Relaxed structures from a DFT study of the aqueous cleavage of the Si-H bond of Si(OSiH3)3-H (a cluster model of silicon's native oxide) by HF with HCl; 3 further explicit waters, its parts already together

They can include metastable forms and fragments. Learned potentials proposed many of the starting structures.

The reactants' complex (1 Cl, 1 F, 18 H, 6 O and 4 Si atoms, singlet), relaxed in B3LYP-D4 in a continuum of water:
30
pbc="F F F"
Si 2.441 -1.12 -2.421
O 1.526 -0.835 -1.057
Si 0.347 -1.545 -0.162
O -1.111 -1.102 -0.761
Si -1.871 -0.875 -2.229
O 0.441 -0.982 1.341
Si 0.732 -0.978 2.961
H 0.493 -3.005 -0.214
F 0.954 2.113 2.03
Cl -0.879 2.815 -1.602
O -2.721 0.073 1.274
O 1.701 1.876 -0.213
O -1.505 2.285 1.24
H 3.795 -1.551 -2.006
H 1.788 -2.178 -3.227
H 2.511 0.147 -3.179
H -2.382 -2.187 -2.694
H -0.898 -0.347 -3.21
H -2.992 0.058 -2.012
H 2.087 -0.443 3.223
H -0.296 -0.152 3.629
H 0.649 -2.372 3.461
H 1.333 1.986 1.037
H -2.205 -0.485 0.656
H -1.997 1.366 1.3
H -2.69 -0.383 2.13
H 0.934 2.22 -0.748
H 1.755 0.925 -0.447
H -1.344 2.482 0.249
H -0.595 2.193 1.654

The products' complex (1 Cl, 1 F, 18 H, 6 O and 4 Si atoms, singlet), relaxed in B3LYP-D4 in a continuum of water:
30
pbc="F F F"
Si 1.904 0.447 -2.657
O 2.079 0.972 -1.101
Si 1.582 1.666 0.254
O 0.601 2.916 0.058
Si -0.663 3.734 -0.622
O 1.013 0.576 1.312
Si -0.302 0.306 2.304
H -4.059 -1.17 1.132
F 2.914 2.262 0.936
Cl -1.328 0.306 -1.164
O 1.938 -2.062 0.547
O -0.264 -2.381 -0.734
O -1.98 -3.599 0.762
H 1.004 1.346 -3.41
H 1.408 -0.944 -2.675
H 3.257 0.488 -3.262
H -1.93 3.359 0.039
H -0.397 5.174 -0.389
H -0.724 3.477 -2.076
H 0.2 0.329 3.699
H -0.855 -1.027 2.001
H -1.309 1.37 2.119
H 1.851 -1.143 0.87
H -3.488 -0.887 0.713
H -0.636 -1.433 -0.89
H 2.713 -2.056 -0.038
H -0.92 -2.868 -0.119
H 0.631 -2.282 -0.24
H -2.648 -2.949 1.04
H -1.592 -3.926 1.591

An intermediate (1 Cl, 1 F, 18 H, 6 O and 4 Si atoms, singlet), relaxed in B3LYP-D4 in a continuum of water:
30
pbc="F F F"
Si 0.225 3.336 -0.654
O -0.346 1.844 -0.113
Si 0.801 0.162 0.232
O 1.959 1.042 -0.516
Si 3.502 0.931 -1.093
O -0.258 -0.647 -0.763
Si -0.984 -0.258 -2.217
H 0.409 0.384 1.621
F 1.761 -1.187 0.572
Cl -2.91 1.647 1.311
O 0.687 -3.411 1.865
O -2.936 -1.339 2.126
O -1.416 -2.665 0.619
H -0.933 4.256 -0.581
H 1.313 3.819 0.221
H 0.686 3.202 -2.049
H 3.825 2.235 -1.714
H 4.444 0.654 0.017
H 3.59 -0.148 -2.104
H -2.279 0.414 -1.983
H -0.083 0.612 -3.004
H -1.205 -1.542 -2.919
H 1.256 -2.678 1.554
H -1.245 1.81 0.362
H 0.643 -3.312 2.83
H -1.004 -1.982 0.021
H -2.94 -0.383 1.855
H -3.861 -1.628 2.072
H -2.067 -2.135 1.249
H -0.634 -3.03 1.183
